Relaxed structures: TlW on amorphous HfSiO4

The learned potential PET-MAD made the oxide and the electrode by melting and quenching. DFT then relaxed the atoms toward forces of 0.1 eV/Å.

A periodic stack of oxide and electrode (Hf19O76Si19Tl28W27), relaxed in r2SCAN:
169
Lattice="10.5 0 0 0 10.5 0 0 0 27.3471" pbc="T T T"
O 5.15 4.011 0.069
Si 3.555 4.359 0.086
Si 6.284 6.985 0.142
O 3.148 8.609 0.142
O 7.151 5.597 0.153
Si 6.771 4.021 0.256
O 3.076 5.917 0.293
Si 2.743 10.176 0.263
O 7.226 8.192 0.614
O 10.418 6.188 0.799
O 6.587 0.513 0.893
Si 10.217 10.486 0.934
O 3.85 0.525 1.063
Si 3.506 7.295 1.076
O 1.375 10.477 1.196
O 5.097 7.024 1.264
O 3.042 3.589 1.436
O 7.407 3.453 1.631
O 9.506 9.266 1.676
O 9.889 1.306 1.82
Si 5.242 0.611 1.875
Hf 7.586 9.359 2.132
O 0.247 3.467 2.336
O 2.741 7.597 2.443
Hf 0.188 5.432 2.596
O 5.488 9.694 2.685
O 5.12 1.781 2.934
Hf 8.768 2.789 2.862
Hf 1.107 1.507 3.038
Si 3.107 3.987 2.989
O 7.87 0.712 3.306
O 2.123 5.223 3.309
O 4.553 4.281 3.652
O 2.643 2.631 3.795
O 9.106 4.711 3.756
O 7.376 8.243 3.82
O 0.402 6.939 4.012
O 4.809 7.097 4.134
O 1.44 10.479 4.14
O 10.222 1.986 4.441
Hf 2.642 7.177 4.418
Hf 5.315 8.987 4.601
O 7.583 2.793 4.681
Si 7.424 1.143 4.808
Hf 4.527 2.165 4.882
O 3.438 8.981 5.077
O 5.937 0.602 5.175
Hf 5.093 5.373 5.25
Si 7.581 7.621 5.344
O 7.206 6.006 5.42
Si 10.467 7.185 5.577
Hf 8.7 4.491 5.782
O 3.309 5.868 5.799
O 9.079 7.99 5.78
O 8.496 0.645 5.904
O 3.338 1.102 6.008
Si 9.854 1.556 6.015
O 1.262 8.055 6.008
Hf 2.004 10.157 6.006
O 5.194 3.56 6.079
O 10.184 5.716 6.207
O 6.42 8.377 6.153
O 0.494 0.72 6.736
O 9.526 2.969 6.721
Tl 2.188 3.615 7.664
Tl 3.402 8.761 8.646
Tl 7.903 4.965 8.934
Tl 8.425 0.756 9.14
Tl 1.438 6.276 9.436
Tl 1.188 0.037 10.218
Tl 0.188 2.995 10.236
Tl 5.917 8.739 10.256
Tl 9.417 8.512 10.415
Tl 3.659 3.022 10.46
Tl 4.322 6.203 10.845
Tl 6.332 1.593 11.214
W 8.206 3.826 11.552
W 9.986 5.715 11.671
W 7.527 6.705 11.792
Tl 3.816 10.303 12.03
Tl 1.817 7.547 12.261
W 9.53 0.794 12.457
W 2.077 4.594 12.555
W 5.908 4.621 12.565
W 7.443 9.599 12.648
W 1.787 1.823 12.697
W 10.212 3.278 13.195
W 4.367 2.609 13.482
W 9.56 7.858 13.496
W 0.825 9.917 13.607
W 8.328 5.2 13.846
W 7.475 2.216 13.883
W 6.643 7.46 14.117
W 3.889 5.032 14.293
W 0.522 5.638 14.334
W 5.822 0.166 14.398
Tl 3.917 8.339 14.794
W 8.542 9.929 14.881
W 2.75 0.781 14.97
W 10.411 1.435 15.127
W 1.876 3.215 15.085
W 6.333 4.255 15.23
W 8.57 6.953 15.664
W 9.356 3.752 15.811
W 4.856 2.213 15.862
Tl 0.832 8.394 16.106
W 7.707 1.642 16.259
Tl 6.516 9.421 17.027
Tl 5.733 6.498 17.085
Tl 0.736 5.461 17.285
Tl 3.664 4.234 17.513
Tl 3.425 10.269 17.512
Tl 9.497 9.996 17.918
Tl 0.343 2.384 18.008
Tl 7.443 3.956 18.19
Tl 2.835 7.188 18.736
Tl 5.361 1.83 19.127
Tl 5.524 8.772 20.006
Tl 1.532 10.108 20.185
O 9.493 4.504 20.48
O 9.202 7.179 20.901
O 2.165 2.425 21.019
O 10.072 1.23 21.122
Hf 0.238 3.082 21.13
O 7.052 5.521 21.28
Si 8.656 5.64 21.251
O 7.631 0.737 21.994
O 3.87 4.254 21.964
O 6.062 2.857 22.271
Si 2.815 3.127 22.326
Si 9.121 1.187 22.43
Si 9.794 7.333 22.435
Hf 5.701 4.811 22.572
O 0.877 7.58 22.587
O 9.217 2.817 22.827
O 1.376 3.895 22.837
O 9.314 5.772 22.809
Si 6.438 1.431 22.864
O 5.226 0.394 23.025
O 8.975 8.408 23.302
O 9.72 0.336 23.625
O 3.143 2.174 23.615
O 4.587 6.173 23.699
O 6.523 7.922 23.824
O 1.928 9.985 23.789
O 6.944 4.71 24.144
Hf 1.949 7.93 24.211
Hf 3.739 0.346 24.337
O 7.22 1.777 24.317
Si 5.153 7.423 24.52
Si 7.923 8.335 24.539
O 3.954 8.566 24.468
Hf 8.371 3.597 24.603
Hf 1.285 3.964 24.889
Hf 0.47 0.239 25.107
O 1.442 6.114 25.068
O 0.434 2.228 25.173
O 7.631 9.709 25.337
O 9.897 4.67 25.495
O 8.524 7.241 25.575
O 0.597 8.481 25.569
O 5.077 0.664 25.8
Hf 6.916 0.827 26.143
O 2.799 3.798 26.148
O 5.517 7.145 26.078
O 2.405 0.278 26.16
Hf 10.267 6.612 26.218
O 7.456 3.025 26.468
O 9.779 0.208 26.774

A periodic stack of oxide and electrode (Hf19O76Si19Tl28W27), relaxed in r2SCAN:
169
Lattice="10.5 0 0 0 10.5 0 0 0 27.4135" pbc="T T T"
Hf 5.986 3.907 0.059
O 9.096 8.886 0.158
O 5.596 7.524 0.35
O 9.395 1.26 0.365
Si 5.468 0.676 0.762
O 4.325 5.119 0.828
O 2.078 9.242 0.824
O 6.447 9.903 0.819
Hf 2.631 0.869 1.25
O 2.337 6.872 1.343
O 9.273 6.743 1.429
O 2.846 2.768 1.481
O 0.415 4.556 1.525
Si 5.91 8.518 1.555
Hf 2.339 4.669 1.712
O 6.88 4.707 1.774
Si 9.633 1.42 1.979
O 4.782 1.033 2.16
O 4.543 8.879 2.324
O 0.745 1.211 2.375
O 9.068 2.816 2.544
Hf 9.222 4.819 2.498
O 7.116 8.091 2.484
O 8.918 0.096 2.581
Hf 8.96 8.655 2.574
Hf 2.503 8.276 2.791
O 2.688 10.321 3.123
Si 6.176 5.014 3.239
O 5.284 6.383 3.277
O 0.548 8.47 3.376
O 2.426 4.823 3.639
O 5.293 3.747 3.692
O 10.096 5.659 4.037
Hf 4.768 10.447 4.008
O 7.485 5.181 4.196
Hf 1.552 1.01 4.398
O 3.301 7.571 4.442
Si 4.91 7.28 4.628
O 8.882 8.661 4.581
O 6.071 1.129 4.72
O 1.162 2.839 4.827
O 5.525 8.775 4.809
Si 10.452 8.729 4.947
O 3.478 1.152 5.065
Si 2.089 4.158 5.099
Hf 5.066 2.755 5.367
O 0.552 10.152 5.411
Si 10.372 5.935 5.621
O 5.475 6.382 5.838
O 3.425 3.776 5.887
O 0.344 7.494 5.883
O 1.198 5.117 6.054
Hf 7.12 5.357 6.298
O 9.076 5.58 6.49
O 6.39 3.6 6.555
Tl 7.147 9.37 7.061
Tl 3.071 7.011 7.765
Tl 4.235 10.143 8.139
Tl 0.723 1.356 8.475
Tl 8.116 1.544 8.703
Tl 6.964 6.805 9.102
Tl 3.642 4.165 9.2
Tl 9.366 8.95 9.376
Tl 1.843 9.051 9.933
Tl 6.808 3.689 10.28
Tl 1.3 6.091 10.308
Tl 3.117 1.431 10.386
Tl 5.974 0.518 10.729
Tl 4.609 7.955 10.796
Tl 10.045 2.793 11.049
Tl 8.876 5.738 11.169
W 7.49 8.385 11.73
W 8.719 0.175 11.901
W 10.174 8.083 12.287
W 0.911 10.439 12.309
Tl 3.5 4.937 12.435
W 1.977 2.462 12.774
W 2.325 7.656 12.858
W 0.683 4.844 13.043
W 3.547 10.193 13.025
W 4.709 2.062 13.175
Tl 6.159 4.703 13.426
W 6.219 9.912 13.501
W 7.42 1.932 13.596
W 4.931 7.478 13.615
W 10.145 1.83 13.904
W 7.642 7.142 13.914
W 8.857 4.337 13.998
W 8.976 9.656 14.188
W 10.331 6.849 14.624
W 1.082 9.325 14.71
W 2.328 1.321 14.957
W 2.369 6.534 15.088
W 1.053 3.945 15.298
W 3.815 8.996 15.3
W 5.055 1.068 15.408
W 6.632 8.764 15.7
Tl 3.814 3.712 15.828
W 7.759 0.768 15.865
W 10.466 0.974 16.2
W 9.233 3.306 16.235
Tl 7.932 5.939 16.674
Tl 6.484 3.144 17.041
Tl 4.634 6.653 16.971
Tl 9.976 8.62 17.11
Tl 2.396 0.49 17.845
Tl 0.707 5.494 17.866
Tl 5.317 9.915 18.005
Tl 8.596 0.659 18.863
Tl 7.596 7.949 19.199
O 2.251 2.793 20.739
O 4.864 3.863 20.864
O 3.257 9.075 21.01
O 4.402 1.243 21.064
Si 3.79 2.725 21.185
O 7.588 3.338 21.762
O 1.905 6.703 21.808
Si 3.117 7.768 21.888
O 4.56 7.015 22.006
O 10.039 2.199 22.201
Hf 3.891 10.405 22.397
Hf 1.363 2.465 22.479
Hf 5.95 3.895 22.514
O 8.093 0.14 22.9
O 1.877 0.532 22.944
O 3.639 2.861 22.907
O 5.664 9.693 22.961
Hf 8.329 2.072 23.08
O 6.733 5.905 23.088
Si 1.272 6.023 23.146
O 1.471 4.426 23.188
O 10.287 6.527 23.411
Si 5.262 6.551 23.384
O 2.904 8.521 23.39
O 4.576 5.103 23.704
Si 7.104 9.65 23.686
O 6.23 2.302 23.775
O 7.74 8.193 23.915
Hf 8.504 6.376 24.199
O 8.611 4.253 24.323
O 2.325 6.322 24.425
O 3.85 0.415 24.519
Hf 3.196 4.051 24.644
O 4.821 7.516 24.611
O 1.648 2.402 24.703
Si 3.184 7.705 24.856
Hf 1.777 0.21 24.963
O 8.602 1.895 25.199
Hf 5.374 1.299 25.334
O 6.939 10.313 25.254
O 10.379 10.265 25.275
Si 8.818 3.432 25.716
O 4.597 3.093 25.789
O 2.328 8.815 25.757
O 8.757 6.612 26.12
O 5.676 5.477 26.215
Si 1.255 2.871 26.276
O 10.303 3.499 26.315
Hf 8.814 0.065 26.368
O 2.246 4.124 26.48
O 3.362 6.992 26.546
O 7.811 3.925 26.831
O 1.595 1.375 26.863
O 0.611 7.286 26.906
O 4.189 0.471 27.183
Si 4.737 6.314 27.207
O 6.286 1.816 27.347
Si 9.546 7.315 27.331
Si 2.052 7.867 27.352

A periodic stack of oxide and electrode (Hf19O76Si19Tl28W27), relaxed in r2SCAN:
169
Lattice="10.5 0 0 0 10.5 0 0 0 27.9605" pbc="T T T"
Hf 1.73 8.947 0.024
O 9.267 3.234 0.089
O 3.836 9.638 0.075
Si 8.881 8.543 0.384
O 1.921 2.908 0.558
O 5.499 7.348 0.63
O 8.6 10.147 0.637
Hf 7.508 3.86 0.681
O 1.26 0.113 0.85
O 4.29 1.468 1.149
Hf 0.108 4.082 1.186
O 2.633 7.538 1.357
O 7.125 1.846 1.622
Si 7.597 0.262 1.736
O 8.682 7.676 1.73
Hf 2.155 1.434 1.942
Hf 4.725 8.669 1.851
O 6.241 9.906 1.852
O 5.767 4.183 2.011
O 8.782 4.779 2.014
O 0.373 2.501 2.529
O 0.65 5.914 2.512
Si 1.919 6.944 2.708
O 3.208 9.964 2.669
Hf 5.313 2.287 2.786
O 8.477 0.149 3.155
Hf 9.085 6.433 3.185
O 3.334 2.625 3.349
O 1.235 8.317 3.381
O 5.313 7.714 3.512
Hf 5.32 5.527 3.577
O 3.112 6.305 3.652
O 1.457 0.628 3.936
O 7.2 6.06 3.873
Si 2.145 9.618 3.856
O 5.381 0.816 4.074
Hf 9.966 1.752 4.218
O 8.696 8.149 4.353
O 8.225 2.597 4.516
O 5.769 3.576 4.504
Si 8.568 9.746 4.56
O 9.646 5.463 5.066
Hf 2.624 2.369 5.244
O 2.888 9.177 5.184
O 9.727 0.062 5.292
Hf 6.683 7.654 5.318
O 0.604 2.864 5.402
O 7.176 9.717 5.384
Si 6.995 3.031 5.488
O 5.136 6.116 5.51
Hf 3.517 7.344 5.716
Hf 5.332 0.242 5.912
O 2.732 4.063 6.149
O 1.704 6.665 6.129
Hf 0.893 4.931 6.191
O 3.631 1.172 6.347
O 5.142 8.642 6.277
O 6.481 1.821 6.426
O 7.562 4.231 6.425
Si 8.675 5.414 6.46
O 7.871 6.79 6.67
O 9.884 5.06 7.5
Tl 4.977 4.322 8.318
Tl 8.898 1.996 8.521
Tl 3.786 7.276 8.744
Tl 9.626 8.234 9.071
Tl 6.359 6.735 10.402
Tl 7.573 10.255 10.39
Tl 5.644 2.164 10.545
Tl 4.545 9.567 10.641
Tl 0.312 0.535 10.665
Tl 1.807 8.13 10.802
Tl 0.884 3.773 10.922
Tl 8.367 3.914 11.113
Tl 3.628 5.225 11.459
Tl 9.304 6.658 11.989
W 3.066 1.316 12.129
W 6.865 8.422 12.779
W 4.239 7.824 13.034
W 8.866 10.277 13.023
W 5.635 0.274 13.139
W 6.272 5.308 13.179
W 1.15 9.659 13.211
W 7.585 2.205 13.339
W 4.734 2.936 13.345
W 0.24 1.774 13.405
W 1.515 6.619 13.433
W 2.101 3.564 13.55
W 9.667 4.025 14.292
W 2.973 0.709 14.467
W 4.117 5.639 14.511
W 9.482 8.18 14.474
W 6.706 7.184 14.927
W 2.203 8.298 15.106
W 4.825 9.147 15.064
W 6.824 3.904 15.18
W 7.609 9.958 15.188
W 5.774 1.323 15.515
W 8.817 1.776 15.473
W 1.296 5.156 15.451
W 0.231 10.315 15.497
W 3.897 3.265 15.732
W 1.258 2.427 15.851
Tl 8.907 6.062 16.368
Tl 3.797 6.976 17.131
Tl 3.464 0.726 17.388
Tl 6.022 5.113 17.631
Tl 0.728 7.654 17.57
Tl 9.59 3.63 17.657
Tl 8.735 9.34 17.752
Tl 5.846 9.203 17.895
Tl 6.813 2.089 18.237
Tl 2.462 4.12 18.248
Tl 0.468 0.942 18.359
Tl 3.06 9.088 19.561
Tl 4.753 6.378 20.208
Tl 10.397 9.216 20.524
O 0.413 4.425 20.975
O 8.7 6.328 21.269
O 7.281 9.172 21.298
O 8.412 3.695 21.374
O 2.899 3.064 21.478
Si 9.454 4.914 21.59
O 5.233 0.386 22.006
Si 1.668 4.019 21.97
O 7.716 1.274 22.076
O 5.909 3.225 22.102
Si 6.797 10.431 22.184
Si 7.474 2.853 22.372
Hf 4.383 2.136 22.529
O 2.257 5.444 22.506
Hf 7.858 7.662 22.508
O 9.773 5.016 23.156
O 1.058 3.198 23.259
O 6.205 6.924 23.324
O 2.118 7.988 23.313
O 7.146 9.77 23.694
Si 2.255 6.444 23.774
O 2.366 1.042 23.87
O 7.831 3.204 23.934
O 9.152 7.399 24.006
O 3.541 3.246 24.191
O 5.492 1.638 24.377
Si 2.025 2.569 24.369
Si 9.829 5.986 24.424
Hf 2.542 9.589 24.368
O 3.757 6.294 24.462
Si 5.376 6.375 24.598
O 4.411 9.392 24.745
O 5.989 4.826 24.843
O 0.949 6.109 24.755
Si 7.526 4.153 25.209
Hf 5.955 10.409 25.17
O 8.76 5.189 25.446
Hf 4.848 3.094 25.796
O 1.523 2.895 25.86
O 5.771 7.153 25.959
O 1.805 9.253 26.052
O 3.94 1.466 26.55
O 6.899 3.239 26.45
O 3.606 4.202 26.848
O 6.051 0.269 27.147
Si 2.066 3.798 27.138
O 7.754 8.071 27.264
Si 6.53 7.004 27.407
O 1.047 4.964 27.583
Si 4.556 0.561 27.747
O 7.09 5.526 27.683
O 10.384 8.299 27.852
